Relaxed structures: C2221 Y3TaO7(110) on P63mc ZnS(10-10) [4H polytype]

2 cells of Y3TaO7(110) on 2 of ZnS(10-10), with [001] along [1-210]; the film is strained by +2.2% and −3.3% in the plane and +0.2% along its normal. The learned potential PET-MAD placed the film on the substrate, for up to three pairs of terminations. DFT then relaxed up to 6 Å on each side of the interface, with the rest of the substrate held and the rest of the film rigid, and the same atoms of each slab alone.

The interface (84 O, 48 S, 12 Ta, 36 Y and 48 Zn atoms), relaxed in r2SCAN+rVV10:
228
Lattice="7.5918 0 0 0 12.425 0 0 0 51.2" pbc="T T F"
S 3.791 0.62 6.864
S 7.587 0.62 6.864
Zn -0.001 2.664 7.544
Zn 3.795 2.664 7.544
Zn 1.893 12.233 7.925
Zn 5.689 12.233 7.925
S 1.896 9.954 7.996
S 5.692 9.954 7.996
S 1.896 3.836 8.09
S 5.692 3.836 8.09
Zn 1.893 6.008 8.669
Zn 5.689 6.008 8.669
Zn 3.795 9.543 9.139
Zn 7.59 9.543 9.139
S 3.792 7.029 9.247
S 7.588 7.029 9.247
S 1.897 0.694 10.242
S 5.693 0.694 10.242
Zn 1.897 2.979 10.375
Zn 5.693 2.979 10.375
S 3.795 3.869 11.385
S 7.591 3.869 11.385
S 0 10.081 11.418
S 3.795 10.081 11.418
Zn 3.795 12.41 11.394
Zn 7.591 12.41 11.394
Zn 0 6.196 11.457
Zn 3.796 6.196 11.457
S 1.898 6.989 12.498
S 5.694 6.989 12.498
Zn 1.898 9.319 12.498
Zn 5.694 9.319 12.498
S 0 0.776 13.594
S 3.796 0.776 13.594
Zn 0 3.107 13.594
Zn 3.796 3.107 13.594
S 1.898 3.886 14.69
S 5.694 3.886 14.69
Zn 1.898 6.209 14.69
Zn 5.694 6.209 14.69
S 1.898 10.098 14.69
S 5.694 10.098 14.69
Zn 1.898 12.422 14.69
Zn 5.694 12.422 14.69
S 0 6.989 15.786
S 3.796 6.989 15.786
Zn 0 9.319 15.786
Zn 3.796 9.319 15.786
S 1.898 0.776 16.881
S 5.694 0.776 16.881
Zn 1.898 3.107 16.881
Zn 5.694 3.107 16.881
S 0 3.886 17.977
S 3.796 3.886 17.977
Zn 0 6.209 17.977
Zn 3.796 6.209 17.977
S 0 10.098 17.977
S 3.796 10.098 17.977
Zn 0 12.422 17.977
Zn 3.796 12.422 17.977
S 1.898 6.989 19.073
S 5.694 6.989 19.073
Zn 1.898 9.319 19.073
Zn 5.694 9.319 19.073
S 0 0.776 20.169
S 3.796 0.776 20.169
Zn 0 3.107 20.169
Zn 3.796 3.107 20.169
Zn 1.9 6.115 21.213
Zn 5.704 6.141 21.192
S 5.712 10.148 21.227
S 1.89 10.174 21.223
Zn 5.692 0.062 21.348
S 5.692 3.838 21.274
Zn 1.9 0.101 21.374
S 1.901 3.813 21.363
S 3.814 6.976 22.17
S 7.585 6.973 22.191
Zn 0.025 9.27 22.199
Zn 3.783 9.281 22.153
Zn 5.681 3.103 23.482
S 1.909 0.807 23.648
S 5.675 0.765 23.618
Zn 1.909 3.16 23.713
Zn 3.866 6.073 24.313
S 3.783 10.208 24.331
Zn 7.546 6.094 24.356
S 0.03 10.172 24.433
S 3.893 3.826 24.719
S 7.498 3.833 24.66
Zn 5.672 9.119 24.66
Zn 7.588 0.132 24.792
Zn 3.788 0.095 24.857
S 1.925 6.85 25.129
Zn 1.971 9.057 25.067
S 5.69 7.047 25.303
O 7.564 0.038 26.727
O 3.79 12.39 26.817
O 1.862 2.905 26.861
O 1.979 9.379 26.985
O 0.098 6.122 27.456
Y 0.098 4.019 27.559
O 3.728 6.096 27.59
Y 0.089 10.313 27.567
Y 3.53 4.027 27.657
Y 1.871 1.071 27.852
Y 1.914 7.247 27.883
Y 5.692 0.799 28.041
Y 3.587 10.462 27.996
Y 5.697 6.911 28.096
O 7.471 1.99 28.648
O 3.953 2.101 28.585
O 4.097 8.545 28.635
O 7.439 8.485 28.682
O 5.858 11.113 28.761
O 5.864 4.642 28.882
O 1.602 11.197 28.887
O 1.69 4.517 29.019
O 2.149 6.955 30.288
O 5.485 0.745 30.359
O 2.176 0.787 30.386
O 5.507 6.924 30.385
O 3.784 10.843 30.438
O 3.815 4.6 30.615
Y 0.029 1.821 30.843
Y 3.85 2.263 30.832
Ta 5.721 5.015 30.834
Ta 1.934 5.071 30.834
Y 0.013 7.985 30.802
Y 3.865 8.398 30.802
Ta 5.683 11.287 30.85
Ta 1.899 11.345 30.864
O 0.028 5.602 31.207
O 5.934 9.438 31.244
O 0.003 11.831 31.204
O 5.939 3.174 31.35
O 1.723 9.44 31.266
O 1.731 3.184 31.406
O 5.436 5.364 32.747
O 5.436 11.576 32.747
O 2.105 5.302 32.816
O 2.105 11.514 32.816
O 0.009 1.922 33.014
O 0.009 8.134 33.014
O 3.835 1.971 33.062
O 3.835 8.184 33.062
Y 1.908 3.083 33.748
Y 7.585 6.072 33.66
Y 1.908 9.296 33.748
Y 7.585 12.284 33.66
Y 5.705 2.963 33.991
Y 5.705 9.176 33.991
Y 3.779 6.201 34.075
Y 3.779 12.413 34.075
O 0.029 4.086 34.674
O 3.785 4.134 34.721
O 0.029 10.299 34.674
O 3.785 10.347 34.721
O 5.915 0.75 34.924
O 5.915 6.962 34.924
O 1.655 0.731 34.978
O 1.655 6.944 34.978
O 5.518 2.828 36.405
O 5.518 9.04 36.405
O 3.812 0.412 36.519
O 3.812 6.624 36.519
O 2.187 2.802 36.57
O 2.187 9.015 36.57
Ta 1.912 0.942 36.908
Ta 5.703 0.933 36.915
Y 0.066 3.834 36.901
Y 3.854 4.253 36.921
Ta 5.703 7.145 36.915
Ta 1.912 7.155 36.908
Y 0.066 10.046 36.901
Y 3.854 10.466 36.921
O 0.017 1.465 37.297
O 5.997 5.287 37.271
O 0.017 7.677 37.297
O 5.997 11.499 37.271
O 1.735 5.262 37.411
O 1.735 11.475 37.411
O 5.436 1.185 38.832
O 5.436 7.397 38.832
O 2.105 1.123 38.901
O 2.105 7.335 38.901
O 0.009 3.955 39.099
O 3.859 4.011 39.134
O 0.009 10.168 39.099
O 3.859 10.224 39.134
Y 7.544 1.911 39.788
Y 1.937 5.154 39.767
Y 7.544 8.123 39.788
Y 1.937 11.366 39.767
Y 5.738 4.967 40.031
Y 5.738 11.18 40.031
Y 3.807 2 40.229
Y 3.807 8.212 40.229
O 0.208 6.188 40.862
O 0.208 12.4 40.862
O 5.853 2.788 40.988
O 1.689 2.981 40.989
O 3.63 6.134 40.969
O 5.853 9 40.988
O 1.689 9.194 40.989
O 3.63 12.346 40.969
O 5.721 5.029 42.194
O 5.721 11.242 42.194
O 3.762 2.395 42.539
O 3.762 8.607 42.539
Ta 1.855 2.977 42.861
Ta 1.855 9.189 42.861
Y 0.057 5.925 43.034
Y 0.057 12.138 43.034
Ta 5.652 3.092 43.052
Y 4.041 6.108 43.136
Ta 5.652 9.304 43.052
Y 4.041 12.321 43.136
O 7.583 3.535 43.252
O 2.232 4.774 43.337
O 7.583 9.747 43.252
O 2.232 10.987 43.337
O 5.971 1.23 43.564
O 1.594 1.272 43.613
O 5.971 7.442 43.564
O 1.594 7.484 43.613
O 4.878 4.121 44.344
O 4.878 10.334 44.344

The strained slab of C2221 Y3TaO7(110) alone (84 O, 12 Ta and 36 Y atoms), relaxed in r2SCAN+rVV10:
132
Lattice="7.5918 0 0 0 12.425 0 0 0 30.72" pbc="T T F"
O 1.928 3.042 6.629
O 1.928 9.255 6.629
O 0.02 6.151 6.74
O 0.019 12.363 6.738
O 3.763 6.122 6.947
O 3.762 12.335 6.947
Y 0.131 4.069 7.327
Y 0.131 10.281 7.327
Y 1.864 1.039 7.508
Y 1.867 7.252 7.509
Y 3.491 4.151 7.704
Y 3.49 10.364 7.705
Y 5.696 0.69 7.801
Y 5.696 6.902 7.802
O 7.471 2.1 8.401
O 4.076 2.214 8.366
O 7.47 8.313 8.401
O 4.073 8.426 8.366
O 5.904 4.77 8.6
O 5.903 10.983 8.6
O 1.593 4.798 8.717
O 1.593 11.012 8.717
O 5.502 0.713 10.119
O 2.174 0.76 10.076
O 5.501 6.925 10.119
O 2.173 6.972 10.076
O 3.798 4.596 10.23
O 3.798 10.808 10.23
Y 0.026 1.791 10.562
Y 3.869 2.205 10.558
Ta 5.714 5.036 10.595
Ta 1.926 5.113 10.626
Y 0.026 8.003 10.562
Y 3.869 8.418 10.558
Ta 5.713 11.248 10.594
Ta 1.925 11.326 10.626
O 0.02 5.611 10.98
O 0.02 11.824 10.98
O 1.73 3.209 11.078
O 5.939 3.191 11.056
O 1.73 9.421 11.078
O 5.939 9.403 11.056
O 5.438 5.364 12.503
O 5.438 11.576 12.503
O 2.108 5.302 12.572
O 2.108 11.514 12.572
O 0.012 1.922 12.77
O 3.838 1.971 12.818
O 0.012 8.135 12.77
O 3.838 8.184 12.818
Y 7.587 6.072 13.416
Y 7.587 12.284 13.416
Y 1.91 3.083 13.504
Y 1.91 9.296 13.504
Y 5.707 2.963 13.747
Y 5.707 9.176 13.747
Y 3.781 6.201 13.831
Y 3.781 12.413 13.831
O 0.032 4.086 14.43
O 0.032 10.299 14.43
O 3.788 4.135 14.477
O 3.788 10.347 14.477
O 1.658 0.731 14.734
O 5.917 0.75 14.68
O 1.658 6.944 14.734
O 5.917 6.962 14.68
O 5.521 2.828 16.161
O 5.521 9.04 16.161
O 3.815 0.412 16.275
O 2.189 2.802 16.326
O 3.815 6.624 16.275
O 2.189 9.015 16.326
Ta 1.914 0.942 16.664
Ta 5.706 0.933 16.671
Y 0.069 3.834 16.657
Y 3.857 4.253 16.677
Ta 5.706 7.145 16.671
Ta 1.914 7.155 16.664
Y 0.069 10.046 16.657
Y 3.857 10.466 16.677
O 6 5.287 17.027
O 6 11.499 17.027
O 0.019 1.465 17.053
O 0.019 7.678 17.053
O 1.738 5.262 17.167
O 1.738 11.475 17.167
O 5.438 1.185 18.588
O 5.438 7.397 18.588
O 2.108 1.123 18.657
O 2.108 7.335 18.657
O 0.012 3.955 18.855
O 3.861 4.012 18.89
O 0.012 10.168 18.855
O 3.861 10.224 18.89
Y 7.547 1.911 19.544
Y 1.94 5.154 19.523
Y 7.547 8.124 19.544
Y 1.94 11.366 19.523
Y 5.741 4.968 19.787
Y 5.741 11.18 19.787
Y 3.809 2 19.985
Y 3.809 8.212 19.985
O 0.211 6.188 20.618
O 0.211 12.4 20.618
O 5.856 2.788 20.744
O 1.692 2.981 20.744
O 3.632 6.134 20.725
O 5.856 9.001 20.744
O 1.692 9.194 20.744
O 3.632 12.347 20.725
O 5.723 5.029 21.95
O 5.723 11.242 21.95
O 3.765 2.395 22.295
O 3.765 8.607 22.295
Ta 1.858 2.977 22.617
Ta 1.858 9.189 22.617
Ta 5.655 3.092 22.808
Y 0.06 5.926 22.79
Ta 5.655 9.304 22.808
Y 0.06 12.138 22.79
Y 4.044 6.108 22.892
Y 4.044 12.321 22.892
O 7.586 3.535 23.008
O 7.586 9.747 23.008
O 2.235 4.774 23.093
O 2.235 10.987 23.093
O 5.974 1.23 23.32
O 5.974 7.442 23.32
O 1.597 1.272 23.369
O 1.597 7.484 23.369
O 4.88 4.121 24.099
O 4.88 10.334 24.099

The interface (84 O, 48 S, 12 Ta, 36 Y and 48 Zn atoms), relaxed in r2SCAN+rVV10:
228
Lattice="7.5918 0 0 0 12.425 0 0 0 50.4" pbc="T T F"
S 3.791 0.62 6.602
S 7.587 0.62 6.602
Zn -0.001 2.664 7.282
Zn 3.795 2.664 7.282
S 1.896 9.954 7.733
S 5.692 9.954 7.733
Zn 1.893 12.233 7.662
Zn 5.689 12.233 7.662
S 1.896 3.836 7.827
S 5.692 3.836 7.827
Zn 1.893 6.008 8.407
Zn 5.689 6.008 8.407
Zn 3.795 9.543 8.876
Zn 7.59 9.543 8.876
S 3.792 7.029 8.984
S 7.588 7.029 8.984
S 1.897 0.694 9.979
S 5.693 0.694 9.979
Zn 1.897 2.979 10.112
Zn 5.693 2.979 10.112
S 3.795 3.869 11.122
S 7.591 3.869 11.122
Zn 3.795 12.41 11.131
Zn 7.591 12.41 11.131
Zn 0 6.196 11.194
Zn 3.796 6.196 11.194
S 0 10.081 11.155
S 3.795 10.081 11.155
S 1.898 6.989 12.235
S 5.694 6.989 12.235
Zn 1.898 9.319 12.235
Zn 5.694 9.319 12.235
S 0 0.776 13.331
S 3.796 0.776 13.331
Zn 0 3.107 13.331
Zn 3.796 3.107 13.331
S 1.898 3.886 14.427
S 5.694 3.886 14.427
Zn 1.898 6.209 14.427
Zn 5.694 6.209 14.427
S 1.898 10.098 14.427
S 5.694 10.098 14.427
Zn 1.898 12.422 14.427
Zn 5.694 12.422 14.427
S 0 6.989 15.523
S 3.796 6.989 15.523
Zn 0 9.319 15.523
Zn 3.796 9.319 15.523
S 1.898 0.776 16.619
S 5.694 0.776 16.619
Zn 1.898 3.107 16.619
Zn 5.694 3.107 16.619
S 0 3.886 17.714
S 3.796 3.886 17.714
Zn 0 6.209 17.714
Zn 3.796 6.209 17.714
S 0 10.098 17.714
S 3.796 10.098 17.714
Zn 0 12.422 17.714
Zn 3.796 12.422 17.714
S 1.898 6.989 18.81
S 5.694 6.989 18.81
Zn 1.898 9.319 18.81
Zn 5.694 9.319 18.81
S 0 0.776 19.906
S 3.796 0.776 19.906
Zn 0 3.107 19.906
Zn 3.796 3.107 19.906
Zn 5.716 0.028 21.028
S 5.697 3.847 21.038
S 1.888 3.871 21.02
Zn 1.859 6.181 20.986
Zn 5.702 6.165 20.989
S 1.862 10.093 20.984
S 5.683 10.113 20.991
Zn 1.887 12.417 20.953
S 3.78 6.92 22.041
Zn 3.773 9.212 21.953
Zn 7.564 9.243 22.042
S 7.574 6.941 22.122
S 1.895 0.872 23.1
S 5.832 0.831 23.273
Zn 5.708 3.232 23.321
Zn 1.866 3.257 23.293
Zn 3.825 12.401 23.751
S 3.731 10.171 24.089
Zn 3.751 6.05 24.234
S 7.538 10.118 24.234
Zn 0.158 0.012 24.358
S 3.781 3.756 24.448
Zn 7.554 6.199 24.398
S 7.583 3.868 24.516
Zn 5.577 9.343 25.116
Zn 1.887 9.372 25.168
S 5.539 7.043 25.27
S 1.967 7.054 25.286
O 0.852 0.357 26.104
O 5.378 10.196 26.942
O 1.993 10.168 27.014
O 7.522 6.733 27.132
O 2.07 4.103 27.171
O 5.895 1.297 27.256
O 5.401 4.099 27.258
O 3.647 12.392 27.271
Y 3.74 2.651 27.478
Y 7.582 2.841 27.504
Ta 1.708 12.061 27.602
O 3.732 6.256 27.683
Ta 1.672 5.872 27.807
Ta 5.768 5.891 27.829
Y 3.708 8.564 27.776
Y 7.525 8.909 27.785
Ta 5.508 11.97 27.762
O 1.754 1.564 28.208
O 7.41 11.383 28.167
O 7.538 4.857 28.375
O 1.774 7.823 28.432
O 5.661 7.864 28.416
O 1.944 11.814 29.609
O 5.297 11.988 29.618
O 7.343 2.579 29.73
O 3.823 2.752 29.717
O 1.949 5.614 29.713
O 5.5 5.668 29.732
O 3.705 9.031 29.923
O 7.517 8.989 29.9
Y 1.795 1.6 30.497
Y 7.485 11.053 30.52
Y 7.485 4.738 30.552
Y 1.813 7.842 30.711
Y 3.712 4.722 30.837
Y 5.611 7.898 30.773
Y 5.581 1.734 30.903
Y 3.622 10.93 30.947
O 7.536 0.594 31.543
O 7.54 6.786 31.544
O 3.631 0.587 31.556
O 3.682 6.748 31.561
O 1.542 3.93 31.825
O 5.802 3.912 31.77
O 1.542 10.143 31.825
O 5.802 10.124 31.77
O 5.405 1.833 33.252
O 5.405 8.046 33.252
O 2.074 1.859 33.417
O 3.699 4.25 33.366
O 2.074 8.072 33.417
O 3.699 10.462 33.366
Y 7.545 0.828 33.747
Y 7.545 7.04 33.747
Y 3.741 0.408 33.767
Ta 1.799 3.719 33.755
Ta 5.591 3.729 33.761
Y 3.741 6.621 33.767
Ta 1.799 9.932 33.755
Ta 5.591 9.941 33.761
O 7.495 3.196 34.144
O 5.884 5.587 34.118
O 7.495 9.409 34.144
O 5.884 11.8 34.118
O 1.623 5.612 34.258
O 1.623 11.824 34.258
O 1.992 3.538 35.748
O 5.323 3.477 35.679
O 5.323 9.689 35.679
O 1.992 9.751 35.748
O 7.488 0.706 35.946
O 7.488 6.918 35.946
O 3.722 0.657 35.993
O 3.722 6.869 35.993
Y 7.472 2.769 36.592
Y 7.472 8.981 36.592
Y 1.795 5.757 36.68
Y 1.795 11.97 36.68
Y 5.592 5.877 36.923
Y 5.592 12.09 36.923
Y 3.666 2.64 37.007
Y 3.666 8.852 37.007
O 7.508 4.754 37.606
O 7.508 10.967 37.606
O 3.672 4.706 37.653
O 3.672 10.919 37.653
O 1.542 1.897 37.91
O 5.802 1.878 37.855
O 1.542 8.109 37.91
O 5.802 8.091 37.855
O 5.398 5.994 39.333
O 5.398 12.207 39.333
O 3.702 2.18 39.434
O 2.015 5.958 39.376
O 3.702 8.393 39.434
O 2.015 12.17 39.376
Ta 1.803 1.592 39.834
Ta 5.607 1.681 39.804
Ta 1.803 7.805 39.834
Ta 5.607 7.894 39.804
Y 3.7 4.571 39.862
Y 7.542 4.975 39.87
Y 3.7 10.783 39.862
Y 7.542 11.187 39.87
O 7.478 1.156 40.185
O 7.478 7.369 40.185
O 1.582 3.477 40.298
O 1.582 9.69 40.298
O 5.841 3.542 40.352
O 5.841 9.755 40.352
O 5.289 1.355 41.708
O 5.289 7.568 41.708
O 1.99 1.329 41.823
O 1.99 7.542 41.823
O 3.548 4.877 42.027
O 3.548 11.089 42.027
O 0.153 4.978 42.062
O 0.153 11.19 42.062
Y 1.785 3.463 42.626
Y 1.785 9.675 42.626
Y 7.18 0.707 42.736
Y 7.18 6.919 42.736
Y 5.551 3.815 42.919
Y 5.551 10.028 42.919
Y 3.816 0.636 43.096
Y 3.816 6.849 43.096
O 7.447 2.679 43.498
O 7.447 8.892 43.498
O 3.698 2.711 43.69
O 3.698 8.924 43.69
O 5.61 5.816 43.803
O 5.61 12.029 43.803

The strained slab of C2221 Y3TaO7(110) alone (84 O, 12 Ta and 36 Y atoms), relaxed in r2SCAN+rVV10:
132
Lattice="7.5918 0 0 0 12.425 0 0 0 30.72" pbc="T T F"
O 0.977 0.711 6.637
O 0.977 6.924 6.638
O 2.061 4.023 7.401
O 5.278 4.056 7.378
O 2.062 10.235 7.401
O 5.276 10.27 7.376
O 5.907 1.347 7.625
O 5.907 7.561 7.627
O 3.672 0.108 7.73
O 3.672 6.319 7.729
Y 0.123 2.686 7.824
Y 0.125 8.898 7.825
Y 3.733 2.495 7.924
Ta 1.739 5.878 7.927
Y 3.734 8.707 7.924
Ta 1.738 12.091 7.927
Ta 5.533 5.765 8.117
Ta 5.533 11.978 8.116
O 7.442 5.2 8.436
O 7.441 11.412 8.436
O 1.806 1.617 8.778
O 1.808 7.829 8.778
O 7.302 2.714 9.991
O 1.942 5.577 9.974
O 5.364 5.779 9.99
O 7.306 8.926 9.993
O 1.942 11.79 9.975
O 5.364 11.992 9.989
O 3.892 2.78 10.094
O 3.893 8.993 10.094
Y 7.489 4.789 10.741
Y 7.489 11.002 10.741
Y 1.816 1.573 10.939
Y 1.814 7.786 10.939
Y 5.609 1.737 11.2
Y 3.627 4.707 11.184
Y 5.609 7.949 11.2
Y 3.628 10.919 11.184
O 7.536 0.587 11.825
O 7.536 6.799 11.825
O 3.651 0.555 11.868
O 3.651 6.768 11.868
O 1.542 3.927 12.118
O 5.802 3.908 12.063
O 1.542 10.139 12.118
O 5.802 10.121 12.063
O 5.406 1.83 13.544
O 5.406 8.043 13.544
O 2.074 1.856 13.71
O 3.699 4.246 13.658
O 2.074 8.068 13.71
O 3.699 10.459 13.658
Y 7.545 0.824 14.04
Ta 1.799 3.716 14.047
Y 7.545 7.037 14.04
Ta 1.799 9.928 14.047
Y 3.741 0.405 14.06
Ta 5.591 3.725 14.054
Y 3.741 6.617 14.06
Ta 5.591 9.938 14.054
O 7.496 3.193 14.436
O 5.884 5.584 14.411
O 7.496 9.405 14.436
O 5.884 11.796 14.411
O 1.623 5.608 14.551
O 1.623 11.821 14.551
O 1.993 3.535 16.04
O 5.323 3.473 15.972
O 1.993 9.748 16.04
O 5.323 9.686 15.972
O 7.489 0.703 16.238
O 7.489 6.915 16.238
O 3.722 0.653 16.286
O 3.722 6.866 16.286
Y 7.472 2.765 16.884
Y 7.472 8.978 16.884
Y 1.795 5.754 16.973
Y 1.795 11.966 16.973
Y 5.592 5.874 17.215
Y 5.592 12.086 17.215
Y 3.666 2.636 17.299
Y 3.666 8.849 17.299
O 3.672 4.703 17.946
O 7.508 4.751 17.898
O 3.672 10.915 17.946
O 7.508 10.963 17.898
O 5.802 1.875 18.148
O 5.802 8.087 18.148
O 1.542 1.893 18.203
O 1.542 8.106 18.203
O 5.398 5.991 19.626
O 5.398 12.203 19.626
O 3.702 2.177 19.727
O 2.015 5.954 19.668
O 3.702 8.389 19.727
O 2.015 12.167 19.668
Ta 1.803 1.589 20.127
Ta 5.607 1.678 20.096
Ta 1.803 7.801 20.127
Ta 5.607 7.89 20.096
Y 3.701 4.567 20.155
Y 7.542 4.971 20.162
Y 3.701 10.78 20.155
Y 7.542 11.184 20.162
O 7.478 1.153 20.478
O 7.478 7.365 20.478
O 1.582 3.474 20.591
O 5.841 3.539 20.645
O 1.582 9.686 20.591
O 5.841 9.751 20.645
O 5.289 1.352 22.001
O 5.289 7.565 22.001
O 1.99 1.326 22.116
O 1.99 7.538 22.116
O 3.548 4.873 22.319
O 3.548 11.086 22.319
O 0.153 4.974 22.354
O 0.153 11.187 22.354
Y 1.786 3.459 22.919
Y 1.786 9.672 22.919
Y 7.18 0.703 23.028
Y 7.18 6.916 23.028
Y 5.551 3.812 23.212
Y 5.551 10.024 23.212
Y 3.816 0.633 23.388
Y 3.816 6.846 23.388
O 7.447 2.676 23.79
O 7.447 8.889 23.79
O 3.698 2.708 23.983
O 3.698 8.92 23.983
O 5.61 5.813 24.095
O 5.61 12.025 24.095
